Relaxed structures: Nb5AlSn2

In Nb5AlSn2, one Nb atom in 20 (15-fold site) was replaced by Zr, Hf or Ta. All runs used one cell of 32 atoms, in which the atoms and the lattice relaxed.

Nb5AlSn2 (C2/c), relaxed in r2SCAN (doubtful: the cells may differ in a second way, such as a distortion that only some of them made, so their differences needn't come from the stated change):
{"group": "C2/c", "cell": {"a": 11.842, "b": 10.685, "c": 5.177, "beta": 115.59}, "sites": [["Al", "4e", 0, 0.0023, 0.25], ["Nb", "4e", 0, 0.4949, 0.75], ["Nb", "8f", 0.0717, 0.2179, 0.5784], ["Nb", "8f", 0.2179, 0.0717, 0.2105], ["Sn", "8f", 0.1682, 0.3318, 0.1769]]}

Nb5AlSn2 (C2/c), relaxed in PBEsol:
{"group": "C2/c", "cell": {"a": 11.758, "b": 10.604, "c": 5.144, "beta": 115.66}, "sites": [["Al", "4e", 0, 0.0025, 0.25], ["Nb", "4e", 0, 0.4956, 0.75], ["Nb", "8f", 0.0721, 0.2187, 0.5801], ["Nb", "8f", 0.2188, 0.0721, 0.2124], ["Sn", "8f", 0.1682, 0.3316, 0.1768]]}

Nb5AlSn2 (C2/c), relaxed in HSE06 (doubtful: the cells may differ in a second way, such as a distortion that only some of them made, so their differences needn't come from the stated change):
{"group": "C2/c", "cell": {"a": 11.784, "b": 10.642, "c": 5.167, "beta": 115.56}, "sites": [["Al", "4e", 0, 0.0039, 0.25], ["Nb", "4e", 0, 0.4927, 0.75], ["Nb", "8f", 0.0715, 0.2183, 0.5834], ["Nb", "8f", 0.2187, 0.0715, 0.2066], ["Sn", "8f", 0.1679, 0.3317, 0.1823]]}

Nb5AlSn2 (C2/c), relaxed in HISS (doubtful: the cells may differ in a second way, such as a distortion that only some of them made, so their differences needn't come from the stated change):
{"group": "C2/c", "cell": {"a": 11.756, "b": 10.613, "c": 5.161, "beta": 115.69}, "sites": [["Al", "4e", 0, 0.0052, 0.25], ["Nb", "4e", 0, 0.4917, 0.75], ["Nb", "8f", 0.0718, 0.2181, 0.5875], ["Nb", "8f", 0.2189, 0.0714, 0.2037], ["Sn", "8f", 0.1674, 0.3318, 0.1859]]}

Zr substituting for Nb (15-fold site) in Nb5AlSn2 (C2/c), 1 in 20, relaxed in r2SCAN (doubtful: the cells may differ in a second way, such as a distortion that only some of them made, so their differences needn't come from the stated change):
32
Lattice="5.364 -5.3464 2.5887 5.3541 5.3419 -2.5778 0.0106 0.0313 10.3976" pbc="T T T"
Nb 2.332 0.763 0.04
Sn 7.155 1.8 0.098
Nb 4.581 3.013 0.052
Nb 5.303 -0.031 1.293
Al 10.67 -0.01 1.295
Nb 4.577 -3.022 2.475
Sn 7.163 -1.789 2.526
Nb 2.336 -0.756 2.522
Sn 3.612 1.793 2.648
Nb 8.394 0.773 2.689
Nb 6.145 3.035 2.683
Al 0.037 -0.014 3.911
Nb 5.438 0.028 3.91
Sn 3.56 -1.784 5.12
Zr 6.169 -2.992 5.161
Nb 8.415 -0.739 5.176
Nb 2.341 0.776 5.241
Nb 4.586 3.037 5.229
Sn 7.156 1.817 5.291
Nb 5.301 0.009 6.507
Al 10.702 0.02 6.517
Nb 2.347 -0.739 7.737
Nb 4.581 -3.011 7.787
Sn 7.157 -1.769 7.794
Sn 3.552 1.829 7.842
Nb 8.401 0.794 7.877
Nb 6.124 3.032 7.878
Al 0.043 0.002 9.095
Nb 5.418 0.06 9.105
Sn 3.558 -1.764 10.315
Nb 6.127 -2.996 10.366
Nb 8.379 -0.737 10.357

Zr substituting for Nb (15-fold site) in Nb5AlSn2 (C2/c), 1 in 20, relaxed in PBEsol:
32
Lattice="5.3213 -5.3149 2.5745 5.3164 5.3115 -2.5716 0.0029 0.0054 10.3033" pbc="T T T"
Nb 2.319 0.764 0.009
Sn 7.104 1.788 0.024
Nb 4.547 2.986 0.011
Nb 5.314 -0.018 1.28
Al 10.616 -0.017 1.277
Al 5.322 5.296 1.303
Nb 4.541 -2.998 2.509
Sn 7.111 -1.785 2.541
Nb 2.324 -0.76 2.552
Nb 8.321 0.766 2.603
Sn 3.581 1.779 2.581
Nb 6.101 3.001 2.592
Nb 5.341 0 3.871
Zr 6.121 -2.98 5.147
Sn 3.528 -1.787 5.136
Nb 4.538 3.001 5.145
Nb 8.34 -0.749 5.158
Nb 2.329 0.763 5.157
Sn 7.097 1.797 5.168
Al 0.01 0.001 6.446
Nb 5.306 0.01 6.445
Al 5.327 5.3 6.441
Nb 2.335 -0.757 7.719
Nb 8.327 0.769 7.742
Sn 3.517 1.801 7.731
Nb 6.075 2.987 7.744
Nb 4.534 -3.004 7.768
Sn 7.095 -1.779 7.757
Nb 5.317 0.022 9.017
Nb 6.078 -2.995 10.304
Sn 3.522 -1.78 10.286
Nb 8.307 -0.762 10.29

Zr substituting for Nb (15-fold site) in Nb5AlSn2 (C2/c), 1 in 20, relaxed in HSE06 (doubtful: the cells may differ in a second way, such as a distortion that only some of them made, so their differences needn't come from the stated change):
32
Lattice="5.342 -5.3182 2.5793 5.3302 5.3097 -2.5725 0.0065 0.0348 10.3757" pbc="T T T"
Nb 2.33 0.757 0.073
Sn 7.124 1.785 0.125
Nb 4.563 2.987 0.079
Nb 5.257 -0.028 1.289
Al 10.605 -0.015 1.287
Nb 4.557 -2.998 2.439
Sn 7.131 -1.78 2.482
Nb 2.327 -0.752 2.487
Nb 8.355 0.764 2.709
Sn 3.593 1.779 2.677
Nb 6.114 3.01 2.701
Al 0.054 -0.01 3.904
Nb 5.437 0.024 3.898
Zr 6.139 -2.971 5.121
Sn 3.545 -1.771 5.079
Nb 8.371 -0.735 5.127
Nb 4.571 3.009 5.243
Nb 2.333 0.771 5.261
Sn 7.127 1.801 5.308
Nb 5.252 0.014 6.491
Al 10.632 0.017 6.499
Nb 4.566 -2.984 7.746
Sn 7.128 -1.754 7.74
Nb 2.334 -0.733 7.69
Nb 8.359 0.792 7.888
Sn 3.531 1.817 7.858
Nb 6.089 3.009 7.883
Al 0.059 0.007 9.077
Nb 5.415 0.055 9.083
Nb 6.093 -2.968 10.313
Sn 3.538 -1.748 10.259
Nb 8.333 -0.731 10.3

Zr substituting for Nb (15-fold site) in Nb5AlSn2 (C2/c), 1 in 20, relaxed in HISS (doubtful: the cells may differ in a second way, such as a distortion that only some of them made, so their differences needn't come from the stated change):
32
Lattice="5.3276 -5.3037 2.5825 5.3143 5.2932 -2.5768 0.0055 0.0248 10.3703" pbc="T T T"
Nb 2.328 0.756 0.076
Sn 7.099 1.771 0.134
Nb 4.545 2.974 0.081
Nb 5.238 -0.032 1.289
Al 10.571 -0.016 1.284
Nb 4.538 -2.988 2.428
Sn 7.107 -1.773 2.475
Nb 2.322 -0.758 2.473
Nb 8.333 0.758 2.719
Sn 3.581 1.765 2.68
Nb 6.095 2.994 2.707
Al 0.063 -0.014 3.903
Nb 5.422 0.021 3.893
Zr 6.121 -2.963 5.117
Sn 3.537 -1.767 5.067
Nb 8.352 -0.742 5.117
Nb 4.556 2.992 5.24
Nb 2.329 0.767 5.265
Sn 7.103 1.781 5.315
Nb 5.233 0.005 6.486
Al 10.598 0.012 6.496
Nb 4.551 -2.98 7.739
Sn 7.104 -1.749 7.731
Nb 2.326 -0.745 7.677
Nb 8.339 0.785 7.894
Sn 3.522 1.796 7.858
Nb 6.07 2.988 7.884
Al 0.066 -0.002 9.072
Nb 5.397 0.046 9.079
Sn 3.528 -1.748 10.243
Nb 6.075 -2.962 10.305
Nb 8.311 -0.744 10.289

Hf substituting for Nb (15-fold site) in Nb5AlSn2 (C2/c), 1 in 20, relaxed in r2SCAN (doubtful: the cells may differ in a second way, such as a distortion that only some of them made, so their differences needn't come from the stated change):
32
Lattice="5.3575 -5.34 2.5879 5.3521 5.3397 -2.5775 0.0101 0.0304 10.3933" pbc="T T T"
Nb 2.33 0.768 0.046
Sn 7.154 1.801 0.096
Nb 4.58 3.014 0.052
Nb 5.295 -0.024 1.292
Al 10.665 -0.003 1.296
Nb 4.577 -3.015 2.484
Sn 7.157 -1.781 2.527
Nb 2.334 -0.754 2.524
Sn 3.598 1.797 2.65
Nb 8.395 0.777 2.687
Nb 6.138 3.033 2.679
Al 0.038 -0.009 3.908
Nb 5.43 0.025 3.908
Sn 3.556 -1.782 5.118
Hf 6.151 -2.987 5.157
Nb 8.402 -0.741 5.169
Nb 2.337 0.776 5.238
Nb 4.582 3.037 5.23
Sn 7.15 1.815 5.287
Nb 5.298 0.002 6.503
Al 10.691 0.023 6.513
Nb 2.346 -0.74 7.732
Nb 4.578 -3.005 7.776
Sn 7.151 -1.769 7.784
Sn 3.552 1.825 7.84
Nb 8.393 0.792 7.873
Nb 6.12 3.031 7.874
Al 0.045 0.005 9.092
Nb 5.417 0.058 9.102
Sn 3.555 -1.763 10.311
Nb 6.125 -2.99 10.361
Nb 8.377 -0.736 10.351

Hf substituting for Nb (15-fold site) in Nb5AlSn2 (C2/c), 1 in 20, relaxed in PBEsol:
32
Lattice="5.3175 -5.311 2.5723 5.3129 5.3085 -2.5679 0.0043 0.0075 10.2959" pbc="T T T"
Nb 2.317 0.764 0.014
Sn 7.101 1.79 0.031
Nb 4.545 2.985 0.014
Nb 5.304 -0.015 1.28
Al 10.609 -0.014 1.278
Al 5.32 5.294 1.303
Nb 4.539 -2.994 2.513
Sn 7.106 -1.781 2.54
Nb 2.322 -0.758 2.547
Nb 8.321 0.768 2.604
Sn 3.568 1.782 2.584
Nb 6.093 3 2.597
Nb 5.34 0.002 3.869
Hf 6.104 -2.977 5.141
Sn 3.523 -1.784 5.128
Nb 4.543 2.999 5.146
Nb 8.329 -0.752 5.151
Nb 2.324 0.763 5.153
Sn 7.097 1.794 5.17
Al 0.005 0.005 6.441
Nb 5.304 0.001 6.439
Al 5.326 5.302 6.438
Sn 7.098 -1.779 7.746
Nb 2.331 -0.756 7.71
Nb 8.318 0.77 7.743
Sn 3.52 1.799 7.727
Nb 6.076 2.989 7.743
Nb 4.537 -2.995 7.75
Nb 5.324 0.024 9.012
Nb 6.08 -2.987 10.295
Sn 3.524 -1.778 10.274
Nb 8.303 -0.758 10.283

Hf substituting for Nb (15-fold site) in Nb5AlSn2 (C2/c), 1 in 20, relaxed in HSE06 (doubtful: the cells may differ in a second way, such as a distortion that only some of them made, so their differences needn't come from the stated change):
32
Lattice="5.338 -5.3138 2.5799 5.3287 5.3075 -2.5738 0.0059 0.0324 10.3743" pbc="T T T"
Nb 2.329 0.759 0.079
Sn 7.124 1.784 0.122
Nb 4.564 2.987 0.08
Nb 5.251 -0.023 1.288
Al 10.6 -0.012 1.287
Nb 4.557 -2.989 2.447
Sn 7.13 -1.775 2.479
Nb 2.324 -0.752 2.49
Nb 8.355 0.765 2.708
Sn 3.583 1.78 2.681
Nb 6.108 3.009 2.699
Al 0.055 -0.007 3.904
Nb 5.432 0.019 3.896
Hf 6.126 -2.965 5.117
Sn 3.539 -1.77 5.079
Nb 8.362 -0.74 5.119
Nb 4.571 3.007 5.246
Nb 2.329 0.769 5.263
Sn 7.123 1.796 5.306
Nb 5.252 0.006 6.49
Al 10.622 0.019 6.498
Nb 4.564 -2.978 7.74
Sn 7.127 -1.756 7.735
Nb 2.33 -0.736 7.689
Nb 8.351 0.788 7.885
Sn 3.532 1.81 7.86
Nb 6.087 3.007 7.879
Al 0.059 0.01 9.076
Nb 5.415 0.051 9.082
Nb 6.093 -2.964 10.311
Sn 3.536 -1.749 10.259
Nb 8.332 -0.733 10.295

Hf substituting for Nb (15-fold site) in Nb5AlSn2 (C2/c), 1 in 20, relaxed in HISS (doubtful: the cells may differ in a second way, such as a distortion that only some of them made, so their differences needn't come from the stated change):
32
Lattice="5.3246 -5.3003 2.5825 5.3132 5.2917 -2.5767 0.0056 0.0258 10.3721" pbc="T T T"
Nb 2.324 0.762 0.08
Sn 7.103 1.771 0.133
Nb 4.55 2.975 0.084
Nb 5.232 -0.026 1.289
Al 10.568 -0.013 1.286
Nb 4.545 -2.983 2.436
Sn 7.109 -1.766 2.473
Nb 2.317 -0.757 2.48
Nb 8.334 0.764 2.717
Sn 3.571 1.767 2.686
Nb 6.092 2.995 2.706
Al 0.061 -0.009 3.904
Nb 5.422 0.019 3.893
Hf 6.109 -2.958 5.113
Sn 3.534 -1.764 5.066
Nb 8.342 -0.746 5.114
Nb 4.556 2.99 5.248
Nb 2.325 0.766 5.27
Sn 7.101 1.779 5.316
Nb 5.23 -0.001 6.488
Al 10.588 0.013 6.496
Nb 4.55 -2.973 7.735
Sn 7.104 -1.75 7.726
Nb 2.323 -0.745 7.676
Nb 8.332 0.786 7.895
Sn 3.522 1.793 7.865
Nb 6.069 2.987 7.884
Al 0.067 0.001 9.073
Nb 5.405 0.046 9.081
Sn 3.526 -1.743 10.246
Nb 6.075 -2.959 10.304
Nb 8.312 -0.744 10.286

Ta substituting for Nb (15-fold site) in Nb5AlSn2 (C2/c), 1 in 20, relaxed in r2SCAN (doubtful: the cells may differ in a second way, such as a distortion that only some of them made, so their differences needn't come from the stated change):
32
Lattice="5.3415 -5.3254 2.5764 5.3422 5.3262 -2.5761 0.0003 0.0317 10.3704" pbc="T T T"
Nb 2.323 0.771 0.07
Sn 7.146 1.794 0.071
Nb 4.579 3.001 0.061
Nb 5.272 0.009 1.295
Al 10.644 0 1.296
Nb 4.582 -2.996 2.543
Sn 7.145 -1.777 2.515
Nb 2.325 -0.753 2.535
Nb 8.365 0.78 2.654
Sn 3.543 1.801 2.668
Nb 6.107 3.013 2.652
Al 0.034 0.009 3.89
Nb 5.412 0.006 3.89
Ta 6.1 -2.992 5.122
Sn 3.539 -1.77 5.114
Nb 8.347 -0.755 5.122
Nb 2.321 0.783 5.244
Nb 4.578 3.02 5.247
Sn 7.141 1.806 5.256
Nb 5.277 0.013 6.482
Al 10.641 0.019 6.481
Nb 4.58 -2.98 7.712
Sn 7.144 -1.767 7.708
Nb 2.326 -0.741 7.716
Nb 8.354 0.791 7.838
Sn 3.546 1.813 7.849
Nb 6.11 3.028 7.836
Al 0.038 0.029 9.074
Nb 5.415 0.029 9.075
Nb 6.11 -2.974 10.31
Sn 3.546 -1.758 10.3
Nb 8.356 -0.733 10.307

Ta substituting for Nb (15-fold site) in Nb5AlSn2 (C2/c), 1 in 20, relaxed in PBEsol:
32
Lattice="5.3029 -5.2915 2.5586 5.3028 5.292 -2.5575 0.0011 0.0256 10.2849" pbc="T T T"
Nb 2.315 0.766 0.049
Nb 4.542 2.976 0.04
Sn 7.094 1.785 0.051
Nb 5.256 0.004 1.284
Al 10.577 0 1.286
Nb 4.544 -2.971 2.537
Sn 7.094 -1.771 2.518
Nb 2.315 -0.752 2.529
Nb 8.295 0.775 2.616
Sn 3.52 1.79 2.622
Nb 6.068 2.988 2.614
Al 0.022 0.006 3.858
Nb 5.353 0.004 3.858
Ta 6.061 -2.969 5.101
Sn 3.512 -1.765 5.093
Nb 8.279 -0.756 5.101
Nb 2.312 0.777 5.181
Sn 7.089 1.794 5.192
Nb 4.542 2.993 5.184
Nb 5.26 0.007 6.429
Al 10.576 0.018 6.429
Nb 4.542 -2.959 7.666
Sn 7.093 -1.764 7.672
Nb 2.317 -0.745 7.668
Nb 8.285 0.783 7.758
Sn 3.52 1.8 7.76
Nb 6.069 2.999 7.755
Al 0.027 0.024 8.999
Nb 5.354 0.026 9.001
Nb 6.07 -2.953 10.246
Sn 3.519 -1.756 10.236
Nb 8.289 -0.738 10.242

Ta substituting for Nb (15-fold site) in Nb5AlSn2 (C2/c), 1 in 20, relaxed in HSE06 (doubtful: the cells may differ in a second way, such as a distortion that only some of them made, so their differences needn't come from the stated change):
32
Lattice="5.3235 -5.3004 2.5725 5.3196 5.298 -2.5694 0.0031 0.0318 10.3494" pbc="T T T"
Nb 2.319 0.767 0.099
Sn 7.119 1.778 0.105
Nb 4.567 2.976 0.083
Nb 5.232 0 1.293
Al 10.585 -0.002 1.296
Nb 4.57 -2.973 2.508
Sn 7.122 -1.766 2.48
Nb 2.318 -0.749 2.501
Nb 8.33 0.773 2.681
Sn 3.533 1.787 2.692
Nb 6.083 2.992 2.676
Al 0.053 0.009 3.882
Nb 5.415 0.007 3.883
Ta 6.079 -2.967 5.09
Sn 3.528 -1.759 5.072
Nb 8.314 -0.754 5.086
Nb 2.316 0.775 5.262
Sn 7.118 1.789 5.28
Nb 4.569 2.995 5.261
Nb 5.238 0.01 6.472
Al 10.584 0.019 6.471
Nb 4.569 -2.956 7.675
Sn 7.123 -1.756 7.669
Nb 2.321 -0.742 7.668
Nb 6.077 3 7.849
Nb 8.325 0.785 7.857
Sn 3.525 1.797 7.862
Al 0.062 0.028 9.056
Nb 5.413 0.03 9.057
Sn 3.527 -1.744 10.249
Nb 6.078 -2.948 10.268
Nb 8.328 -0.732 10.26

Ta substituting for Nb (15-fold site) in Nb5AlSn2 (C2/c), 1 in 20, relaxed in HISS (doubtful: the cells may differ in a second way, such as a distortion that only some of them made, so their differences needn't come from the stated change):
32
Lattice="5.3074 -5.2829 2.5747 5.3055 5.281 -2.5745 0.0001 0.0183 10.3366" pbc="T T T"
Nb 2.308 0.764 0.1
Sn 7.101 1.764 0.106
Nb 4.558 2.962 0.086
Nb 5.218 0.006 1.292
Al 10.549 -0.002 1.291
Nb 4.558 -2.957 2.505
Sn 7.102 -1.756 2.47
Nb 2.307 -0.756 2.49
Nb 8.31 0.77 2.681
Sn 3.515 1.769 2.693
Nb 6.056 2.969 2.668
Al 0.06 0.006 3.878
Nb 5.395 -0.001 3.876
Ta 6.052 -2.951 5.08
Sn 3.51 -1.752 5.063
Nb 8.295 -0.759 5.069
Nb 2.309 0.772 5.265
Sn 7.094 1.771 5.273
Nb 4.553 2.972 5.255
Nb 5.221 0.002 6.46
Al 10.548 0.009 6.461
Nb 4.554 -2.952 7.665
Sn 7.099 -1.753 7.65
Nb 2.309 -0.749 7.659
Nb 8.298 0.775 7.844
Nb 6.063 2.979 7.837
Sn 3.522 1.775 7.859
Al 0.059 0.018 9.045
Nb 5.4 0.015 9.045
Sn 3.521 -1.746 10.232
Nb 8.3 -0.748 10.239
Nb 6.066 -2.949 10.251
